Relaxed surfaces of Pd5ThCd2 (P4/mmm)

Miller indices refer to the conventional cell with roughly a = 4.2 Å, c = 15.9 Å. A slab's termination, or an adsorbate's site, needn't be the most stable one. Unless it was free, the lattice is the bulk crystal's, which may come from another functional.

A (114) slab (12 Cd, 30 Pd and 6 Th atoms), relaxed in RPBE:
48
Lattice="6.0796 0 0 0 20.219 0 0 0 20.6129" pbc="T T F"
Cd 0 8.078 7.525
Cd 3.04 8.036 7.632
Cd 0 3.088 7.822
Cd 3.04 3.154 7.82
Pd 1.525 10.608 7.772
Pd 4.555 10.608 7.772
Th 3.04 13.087 7.799
Pd 0 13.108 7.907
Pd 1.508 5.596 7.975
Pd 4.572 5.596 7.975
Pd 1.536 15.662 8.007
Pd 4.543 15.662 8.007
Pd 1.527 0.519 8.102
Pd 4.553 0.519 8.102
Pd 3.04 18.215 8.1
Th 0 18.311 8.059
Pd 1.556 8.697 10.096
Pd 4.524 8.697 10.096
Cd 0 6.226 10.23
Cd 3.04 6.163 10.25
Th 0 11.227 10.195
Pd 3.04 11.26 10.189
Pd 1.52 3.711 10.306
Pd 4.56 3.711 10.306
Pd 1.52 13.821 10.306
Pd 4.56 13.821 10.306
Cd 3.04 1.197 10.383
Cd 0 1.26 10.363
Pd 0 16.382 10.424
Th 3.04 16.415 10.417
Pd 1.484 18.945 10.517
Pd 4.596 18.945 10.517
Pd 1.513 6.903 12.511
Pd 4.566 6.903 12.511
Pd 0 9.427 12.513
Pd 1.532 1.826 12.638
Pd 4.547 1.826 12.638
Th 3.04 9.331 12.554
Pd 1.504 11.98 12.606
Pd 4.576 11.98 12.606
Pd 3.04 14.533 12.705
Cd 0 4.269 12.793
Cd 3.04 4.335 12.791
Th 0 14.555 12.814
Pd 1.515 17.034 12.841
Pd 4.565 17.034 12.841
Cd 0 19.606 12.981
Cd 3.04 19.564 13.088

A (114) slab with H added as an adsorbate (12 Cd, 1 H, 30 Pd and 6 Th atoms), relaxed in RPBE with the first 32 atoms held:
49
Lattice="6.0796 0 0 0 20.219 0 0 0 20.6129" pbc="T T F"
Cd 0 8.078 6.275
Cd 3.04 8.036 6.382
Pd 1.525 10.608 6.522
Pd 4.555 10.608 6.522
Th 3.04 13.087 6.549
Cd 0 3.088 6.572
Cd 3.04 3.154 6.57
Pd 1.508 5.596 6.725
Pd 4.572 5.596 6.725
Pd 0 13.108 6.657
Pd 1.536 15.662 6.757
Pd 4.543 15.662 6.757
Th 0 18.311 6.809
Pd 1.527 0.519 6.852
Pd 4.553 0.519 6.852
Pd 3.04 18.215 6.85
Pd 1.556 8.697 8.846
Pd 4.524 8.697 8.846
Th 0 11.227 8.945
Pd 3.04 11.26 8.939
Cd 0 6.226 8.98
Cd 3.04 6.163 9
Cd 3.04 1.197 9.133
Cd 0 1.26 9.113
Pd 1.52 3.711 9.056
Pd 4.56 3.711 9.056
Pd 1.52 13.821 9.056
Pd 4.56 13.821 9.056
Pd 0 16.382 9.174
Th 3.04 16.415 9.167
Pd 1.484 18.945 9.267
Pd 4.596 18.945 9.267
Pd 1.513 6.903 11.262
Pd 4.566 6.903 11.262
Th 3.04 9.328 11.303
Pd 0 9.431 11.265
Pd 1.522 1.85 11.386
Pd 4.557 1.85 11.386
Pd 1.509 11.99 11.364
Pd 4.571 11.99 11.364
Cd 0 4.291 11.545
Cd 3.04 4.346 11.541
Th 0 14.512 11.541
Pd 3.04 14.54 11.495
Pd 1.526 17.03 11.628
Pd 4.553 17.03 11.628
Cd 0 19.601 11.737
Cd 3.04 19.62 11.796
H 3.04 16.19 12.407

A (114) slab with H added as an adsorbate (12 Cd, 1 H, 30 Pd and 6 Th atoms), relaxed in RPBE with the first 32 atoms held:
49
Lattice="6.0796 0 0 0 20.219 0 0 0 20.6129" pbc="T T F"
Cd 0 8.078 6.275
Cd 3.04 8.036 6.382
Pd 1.525 10.608 6.522
Pd 4.555 10.608 6.522
Th 3.04 13.087 6.549
Cd 0 3.088 6.572
Cd 3.04 3.154 6.57
Pd 1.508 5.596 6.725
Pd 4.572 5.596 6.725
Pd 0 13.108 6.657
Pd 1.536 15.662 6.757
Pd 4.543 15.662 6.757
Th 0 18.311 6.809
Pd 1.527 0.519 6.852
Pd 4.553 0.519 6.852
Pd 3.04 18.215 6.85
Pd 1.556 8.697 8.846
Pd 4.524 8.697 8.846
Th 0 11.227 8.945
Pd 3.04 11.26 8.939
Cd 0 6.226 8.98
Cd 3.04 6.163 9
Cd 3.04 1.197 9.133
Cd 0 1.26 9.113
Pd 1.52 3.711 9.056
Pd 4.56 3.711 9.056
Pd 1.52 13.821 9.056
Pd 4.56 13.821 9.056
Pd 0 16.382 9.174
Th 3.04 16.415 9.167
Pd 1.484 18.945 9.267
Pd 4.596 18.945 9.267
Pd 1.514 6.904 11.26
Pd 4.566 6.906 11.26
Th 3.043 9.331 11.302
Pd 0.004 9.431 11.267
Pd 1.52 1.852 11.383
Pd 4.549 1.858 11.384
Pd 1.517 11.98 11.364
Pd 4.585 11.994 11.361
Cd 3.038 4.35 11.539
Cd 6.078 4.293 11.542
Th 0.019 14.519 11.544
Pd 3.012 14.544 11.486
Pd 1.465 17.056 11.569
Pd 4.503 17.069 11.606
Cd 6.063 19.622 11.729
Cd 3.023 19.613 11.803
H 3.753 15.746 12.59
